Relaxed structures: R-3m PdCoO2(01-15) on P63/mcm Zr5Al3C(0001)

3 cells of PdCoO2(01-15) on 1 of Zr5Al3C(0001), with [3-411] along [11-20]; the film is strained by +0.1% and −1.8% in the plane and +0.6% along its normal. The learned potential PET-MAD placed the film on the substrate, for up to three pairs of terminations. DFT then relaxed up to 6 Å on each side of the interface, with the rest of the substrate held and the rest of the film rigid, and the same atoms of each slab alone.

The interface (15 Al, 5 C, 18 Co, 36 O, 18 Pd and 25 Zr atoms), relaxed in r2SCAN+rVV10:
117
Lattice="8.2969 0 0 -4.1485 7.1853 0 0 0 38.4" pbc="T T F"
Zr 4.165 2.409 6.677
Zr -0.017 4.783 6.677
C -4.147 7.183 7.704
Al 3.339 0.003 8.038
Al 2.476 4.295 8.04
Zr 6.237 0.003 8.119
Zr 1.031 1.785 8.123
Al -1.668 2.89 8.072
Zr -3.115 5.398 8.121
C -4.147 7.182 9.24
Zr 4.141 2.394 9.403
Zr 0.005 4.798 9.402
Zr 1.872 0.001 10.815
Al 4.955 0.002 10.834
Zr -0.933 1.618 10.818
Al 1.67 2.898 10.834
Al -2.474 4.287 10.832
Zr 3.216 5.566 10.816
C 0 0 12.202
Zr 4.149 2.395 12.202
Zr 0 4.79 12.202
Al 3.324 0 13.606
Zr 6.44 0 13.606
Zr 0.928 1.608 13.606
Al -1.662 2.879 13.606
Al 2.486 4.306 13.606
Zr -3.22 5.577 13.606
Zr 0.103 4.707 14.958
C 4.131 7.169 14.996
Zr 4.056 2.424 15.325
Al -2.421 4.405 16.158
Zr 7.33 1.604 16.261
Al 0.83 7.105 16.259
Zr 1.79 0.057 16.357
Zr 3.252 5.579 16.418
Al 1.591 2.947 16.702
Zr -0.172 4.958 17.84
C 8.188 0.089 17.867
Al 5.693 2.897 18.21
Al 3.692 0.782 18.36
Zr 0.151 1.921 19.283
Zr 3.019 3.434 19.329
Zr -3.079 5.976 19.298
Zr 2.261 6.844 19.298
Pd 5.099 1.858 20.327
Pd -1.642 4.059 20.328
Al 0.682 4.683 20.282
Pd -0.532 6.739 20.487
O 2.64 6.757 21.342
Co 0.29 0.136 21.387
O -0.072 1.937 21.365
O 3.496 3.098 21.444
Co 3.098 4.962 21.45
O 4.895 5.488 21.445
Co 1.706 2.48 21.51
O 2.083 0.646 21.612
O 1.389 4.291 21.797
Pd 5.411 0.333 22.573
Pd -1.488 2.678 22.587
Pd -0.127 5.116 22.747
O 0.403 0.02 23.419
O 3.223 4.824 23.427
Co 2.178 0.599 23.53
O 1.82 2.408 23.462
Co 3.587 2.997 23.529
Co 4.969 5.394 23.517
O 3.977 1.158 23.667
O 5.38 3.547 23.659
O -1.58 5.972 23.696
Pd 7.313 0.824 24.585
Pd 0.399 3.211 24.603
Pd 1.804 5.632 24.592
O 2.307 0.533 25.43
O 3.691 2.927 25.402
O 5.066 5.319 25.405
Co 4.095 1.094 25.557
Co 5.48 3.487 25.552
Co -1.443 5.889 25.567
O 5.882 1.659 25.695
O -1.036 4.052 25.699
O 0.352 6.45 25.698
Pd 0.89 1.348 26.573
Pd 2.273 3.743 26.573
Pd 3.656 6.138 26.573
O 4.213 1.026 27.442
O 5.595 3.421 27.442
O -1.319 5.816 27.442
Co 6.001 1.589 27.588
Co -0.913 3.984 27.588
Co 0.47 6.379 27.588
O -0.519 2.161 27.718
O 0.864 4.556 27.718
O 2.247 6.951 27.718
Pd 2.8 1.844 28.574
Pd 4.183 4.239 28.574
Pd -2.732 6.634 28.574
O 6.113 1.527 29.486
O -0.801 3.922 29.486
O 0.581 6.317 29.486
Co -0.398 2.093 29.625
Co 0.985 4.488 29.625
Co 2.368 6.883 29.625
O 0 0.268 29.708
O 1.383 2.663 29.708
O 2.766 5.058 29.708
Pd 4.649 2.373 30.573
Pd -2.265 4.768 30.573
Pd -0.883 7.163 30.573
Co 0.202 0.152 31.523
O -0.193 1.977 31.485
Co 1.585 2.547 31.523
O 1.189 4.372 31.485
Co 2.968 4.943 31.523
O 2.572 6.768 31.485
O 1.917 0.759 31.753
O 3.3 3.154 31.753
O 4.683 5.55 31.753

The strained slab of R-3m PdCoO2(01-15) alone (18 Co, 36 O and 18 Pd atoms), relaxed in r2SCAN+rVV10:
72
Lattice="8.2969 0 0 -4.1485 7.1853 0 0 0 25.6" pbc="T T F"
Pd 4.987 2.186 7.269
Pd -1.925 4.584 7.269
Pd -0.543 6.977 7.269
O -0.071 1.915 7.986
O 1.312 4.309 7.986
O 2.695 6.705 7.986
Co 0.262 0.126 8.182
O 2.075 0.676 8.242
Co 1.645 2.52 8.182
O 3.457 3.071 8.241
Co 3.028 4.916 8.182
O 4.84 5.466 8.241
Pd 5.485 0.304 9.174
Pd -1.429 2.699 9.174
Pd -0.046 5.094 9.174
O 0.455 0.014 10.021
O 1.838 2.409 10.021
O 3.221 4.804 10.02
Co 2.24 0.58 10.141
Co 3.622 2.976 10.14
Co 5.005 5.371 10.14
O 4.029 1.145 10.275
O 5.412 3.539 10.275
O -1.502 5.934 10.275
Pd 7.338 0.831 11.16
Pd 0.424 3.226 11.16
Pd 1.807 5.621 11.16
O 2.349 0.517 12.031
O 3.732 2.912 12.03
O 5.115 5.307 12.03
Co 4.137 1.082 12.162
Co 5.52 3.477 12.162
Co -1.394 5.872 12.162
O 5.924 1.646 12.295
O -0.99 4.041 12.295
O 0.393 6.437 12.295
Pd 0.929 1.338 13.174
Pd 2.312 3.733 13.174
Pd 3.695 6.128 13.174
O 4.252 1.016 14.044
O 5.634 3.411 14.044
O -1.28 5.806 14.044
Co 6.04 1.579 14.189
Co -0.874 3.974 14.189
Co 0.509 6.369 14.189
O -0.48 2.151 14.319
O 0.903 4.546 14.319
O 2.286 6.941 14.319
Pd 2.839 1.834 15.175
Pd 4.222 4.229 15.175
Pd -2.693 6.624 15.175
O 6.152 1.517 16.087
O -0.762 3.912 16.087
O 0.62 6.307 16.087
Co -0.359 2.083 16.226
Co 1.024 4.478 16.226
Co 2.407 6.873 16.226
O 0.039 0.258 16.309
O 1.422 2.653 16.309
O 2.805 5.048 16.309
Pd 4.688 2.363 17.174
Pd -2.226 4.758 17.174
Pd -0.844 7.153 17.174
Co 0.241 0.142 18.124
O -0.154 1.967 18.086
Co 1.624 2.537 18.124
O 1.228 4.362 18.086
Co 3.007 4.932 18.124
O 2.611 6.758 18.086
O 1.956 0.749 18.354
O 3.339 3.144 18.354
O 4.722 5.539 18.354

The interface (15 Al, 5 C, 18 Co, 36 O, 18 Pd and 25 Zr atoms), relaxed in r2SCAN+rVV10:
117
Lattice="8.2969 0 0 -4.1485 7.1853 0 0 0 38.4" pbc="T T F"
Al -0.843 7.184 6.846
Al -1.653 2.865 6.858
Al 2.497 4.323 6.862
Zr 6.385 0.004 6.979
Zr 0.958 1.658 6.979
Zr -3.192 5.537 6.98
Zr 4.149 2.39 8.013
Zr 0.002 4.794 8.017
C 0 0.001 8.122
Al 4.908 0.002 9.519
Al 1.698 2.941 9.514
Al -2.452 4.246 9.512
Zr 1.857 0.001 9.646
Zr -0.925 1.609 9.65
Zr 3.224 5.58 9.65
C 0.003 0.001 11.008
Zr 4.15 2.397 11.021
Zr -0.001 4.788 11.019
Al 3.324 0 12.43
Zr 6.44 0 12.43
Zr 0.928 1.608 12.43
Al -1.662 2.879 12.43
Al 2.486 4.306 12.43
Zr -3.22 5.577 12.43
C 0 0 13.834
Zr 4.149 2.395 13.834
Zr 0 4.79 13.834
Zr 1.88 0.028 15.23
Al 4.954 0.111 15.226
Zr -0.91 1.632 15.189
Al 1.73 2.929 15.229
Zr 3.211 5.585 15.243
Al 5.776 4.243 15.274
Zr 0.016 4.941 16.546
C 0.054 0.002 16.842
Zr 4.104 2.457 16.968
Al -1.544 3.013 17.629
Zr 6.304 0.083 17.876
Zr 1 1.831 17.851
Al -0.901 7.172 17.897
Al 2.288 4.401 17.958
Zr 5.093 5.362 17.974
C 0.041 0.041 18.452
Zr -0.26 4.99 19.706
Pd 4.533 0.73 19.842
Pd 5.792 3.198 19.82
Pd -2.263 7.053 19.968
Zr 3.243 2.974 20.225
O -0.426 3.466 21.149
O 6.533 1.03 21.157
O 0.965 5.868 21.175
Co -0.044 1.622 21.354
Co 1.329 4.055 21.419
Co 2.762 6.429 21.356
O 1.792 2.214 21.499
O 3.162 4.576 21.503
O -3.78 7.007 21.51
Pd 5.122 1.883 22.342
Pd -1.834 4.303 22.338
Pd -0.464 6.687 22.351
O 0.09 1.6 23.256
O 2.848 6.376 23.253
Co 1.877 2.155 23.41
O 1.488 3.977 23.361
Co 3.263 4.551 23.412
Co -3.666 6.952 23.386
O 2.272 0.324 23.505
O 3.678 2.716 23.512
O 5.048 5.125 23.502
Pd 5.583 0.015 24.39
Pd -1.325 2.418 24.393
Pd 0.056 4.806 24.432
O 1.99 2.096 25.28
O 3.375 4.493 25.281
O -3.547 6.889 25.276
Co 2.391 0.266 25.406
Co 3.782 2.659 25.409
Co 5.159 5.06 25.405
O 4.178 0.832 25.538
O 5.563 3.23 25.538
O -1.362 5.629 25.54
Pd 7.478 0.527 26.417
Pd 0.564 2.922 26.417
Pd 1.947 5.317 26.417
O 2.504 0.205 27.287
O 3.886 2.6 27.287
O 5.269 4.995 27.287
Co 4.292 0.768 27.432
Co 5.675 3.163 27.432
Co -1.239 5.558 27.432
O 6.069 1.34 27.562
O -0.845 3.735 27.562
O 0.538 6.13 27.562
Pd 1.091 1.023 28.418
Pd 2.474 3.418 28.418
Pd 3.856 5.813 28.418
O 4.404 0.706 29.33
O 5.787 3.101 29.33
O -1.128 5.497 29.33
Co 6.19 1.272 29.47
Co -0.724 3.667 29.47
Co 0.659 6.062 29.47
O -0.326 1.842 29.552
O 1.057 4.238 29.552
O 2.439 6.633 29.552
Pd 2.94 1.552 30.417
Pd 4.322 3.947 30.417
Pd -2.592 6.342 30.417
O 6.395 1.157 31.329
O -0.52 3.552 31.329
O 0.863 5.947 31.329
Co -0.124 1.727 31.367
Co 1.259 4.122 31.367
Co 2.642 6.517 31.367
O 1.591 2.334 31.597
O 2.974 4.729 31.597
O -3.941 7.124 31.597

The interface (15 Al, 5 C, 18 Co, 36 O, 18 Pd and 25 Zr atoms), relaxed in r2SCAN+rVV10:
117
Lattice="8.2969 0 0 -4.1485 7.1853 0 0 0 38.4" pbc="T T F"
Zr 4.165 2.409 6.717
Zr -0.017 4.783 6.717
C -4.147 7.183 7.744
Al 3.339 0.003 8.078
Al -1.668 2.89 8.112
Al 2.476 4.295 8.08
Zr 6.237 0.003 8.159
Zr 1.031 1.785 8.163
Zr -3.115 5.398 8.162
C -4.147 7.182 9.28
Zr 4.141 2.394 9.443
Zr 0.005 4.798 9.442
Zr 1.872 0.001 10.855
Al 4.955 0.002 10.874
Zr -0.933 1.618 10.858
Al 1.67 2.898 10.874
Al -2.474 4.287 10.872
Zr 3.216 5.566 10.856
C 0 0 12.242
Zr 4.149 2.395 12.242
Zr 0 4.79 12.242
Al 3.324 0 13.647
Zr 6.44 0 13.647
Zr 0.928 1.608 13.647
Al -1.662 2.879 13.647
Al 2.486 4.306 13.647
Zr -3.22 5.577 13.647
Zr 4.112 2.463 15.145
Zr 0.046 4.718 15.093
C 4.161 7.157 15.064
Zr -0.895 1.622 16.301
Zr 1.867 0.019 16.428
Al 4.852 0.015 16.381
Zr 3.19 5.553 16.402
Al -2.476 4.311 16.52
Al 1.679 2.895 16.588
C 0.009 0.009 17.91
Zr 0.208 4.844 18.15
Zr 3.909 2.624 18.48
Al -1.687 2.968 18.589
Zr 6.324 0.088 18.804
Al 3.217 0.068 18.857
Zr -3.198 5.551 19.134
Zr 0.743 1.667 19.275
Al 2.304 4.311 20.071
O 3.949 1.297 20.291
O 5.35 3.743 20.387
O -1.551 6.131 20.44
Co 5.749 1.89 20.604
Co -1.111 4.248 20.58
O 0.706 4.814 20.738
Co 0.281 6.629 20.661
O -0.693 2.412 20.781
O 6.185 0.061 20.854
Pd 2.562 2.17 21.554
Pd 4.019 4.555 21.747
Pd -2.938 6.979 21.671
O 5.883 1.845 22.62
O -1.019 4.24 22.594
O 0.362 6.628 22.647
Co -0.631 2.411 22.72
Co 0.751 4.801 22.749
Co 6.285 0.026 22.755
O -0.217 0.587 22.844
O 1.175 2.968 22.826
O 2.555 5.376 22.869
Pd 3.102 0.272 23.758
Pd 4.492 2.656 23.765
Pd -2.413 5.053 23.764
O -0.509 2.355 24.601
O 0.872 4.743 24.609
O 2.261 7.144 24.619
Co -0.099 0.522 24.746
Co 1.283 2.912 24.741
Co 2.665 5.31 24.754
O 1.681 1.091 24.882
O 3.064 3.481 24.885
O 4.451 5.877 24.887
Pd 4.989 0.777 25.758
Pd 6.371 3.172 25.758
Pd -0.543 5.567 25.758
O 0.012 0.456 26.634
O 1.395 2.851 26.634
O 2.778 5.246 26.634
Co 1.8 1.019 26.77
Co 3.183 3.414 26.77
Co 4.566 5.809 26.77
O 3.585 1.586 26.915
O 4.968 3.981 26.915
O -1.946 6.376 26.915
Pd 6.897 1.274 27.768
Pd -0.018 3.669 27.768
Pd 1.365 6.064 27.768
O 1.913 0.957 28.658
O 3.295 3.352 28.658
O 4.678 5.747 28.658
Co 3.701 1.521 28.805
Co 5.084 3.916 28.805
Co -1.83 6.311 28.805
O 5.49 2.085 28.929
O -1.424 4.48 28.929
O -0.041 6.875 28.929
Pd 0.452 1.801 29.759
Pd 1.835 4.196 29.759
Pd 3.218 6.591 29.759
O 3.872 1.423 30.707
O 5.255 3.819 30.707
O -1.659 6.214 30.707
Co 5.688 1.971 30.773
Co -1.227 4.366 30.773
Co 0.156 6.761 30.773
O 6.022 0.181 30.99
O -0.892 2.576 30.99
O 0.491 4.971 30.99
Pd 2.317 2.321 31.662
Pd 3.7 4.716 31.662
Pd -3.214 7.112 31.662

The strained slab of R-3m PdCoO2(01-15) alone (18 Co, 36 O and 18 Pd atoms), relaxed in r2SCAN+rVV10:
72
Lattice="8.2969 0 0 -4.1485 7.1853 0 0 0 25.6" pbc="T T F"
O 4.033 1.327 7.291
O 5.415 3.722 7.291
O -1.499 6.117 7.291
O 6.152 0.104 7.531
Co 5.751 1.932 7.49
O -0.762 2.499 7.531
Co -1.163 4.327 7.49
O 0.62 4.894 7.531
Co 0.219 6.722 7.49
Pd 2.67 2.113 8.448
Pd 4.053 4.508 8.448
Pd -2.861 6.904 8.448
O 5.926 1.831 9.309
O -0.988 4.226 9.309
O 0.395 6.621 9.309
Co 6.328 0.002 9.391
Co -0.586 2.397 9.391
Co 0.797 4.792 9.391
O -0.18 0.566 9.533
O 1.203 2.961 9.533
O 2.586 5.356 9.533
Pd 3.13 0.252 10.437
Pd 4.513 2.647 10.437
Pd -2.401 5.042 10.437
O -0.473 2.332 11.298
O 0.91 4.728 11.298
O 2.292 7.123 11.298
Co -0.074 0.505 11.421
Co 1.309 2.9 11.421
Co 2.691 5.295 11.421
O 1.716 1.068 11.562
O 3.099 3.463 11.562
O 4.482 5.859 11.562
Pd 5.027 0.755 12.437
Pd 6.41 3.15 12.437
Pd -0.504 5.545 12.437
O 0.051 0.433 13.313
O 1.434 2.828 13.313
O 2.816 5.223 13.313
Co 1.839 0.997 13.449
Co 3.221 3.392 13.449
Co 4.604 5.787 13.449
O 3.623 1.564 13.594
O 5.006 3.959 13.594
O -1.908 6.354 13.594
Pd 6.935 1.251 14.446
Pd 0.021 3.647 14.446
Pd 1.403 6.042 14.446
O 1.951 0.934 15.336
O 3.334 3.329 15.336
O 4.717 5.724 15.336
Co 3.739 1.498 15.484
Co 5.122 3.893 15.484
Co -1.792 6.288 15.484
O 5.529 2.062 15.608
O -1.386 4.457 15.608
O -0.003 6.852 15.608
Pd 0.49 1.778 16.438
Pd 1.873 4.173 16.438
Pd 3.256 6.568 16.438
O 3.911 1.401 17.386
O 5.293 3.796 17.386
O -1.621 6.191 17.386
Co 5.726 1.948 17.452
Co -1.188 4.343 17.452
Co 0.195 6.739 17.452
O 6.06 0.158 17.669
O -0.854 2.554 17.669
O 0.529 4.949 17.669
Pd 2.355 2.299 18.341
Pd 3.738 4.694 18.341
Pd -3.176 7.089 18.341
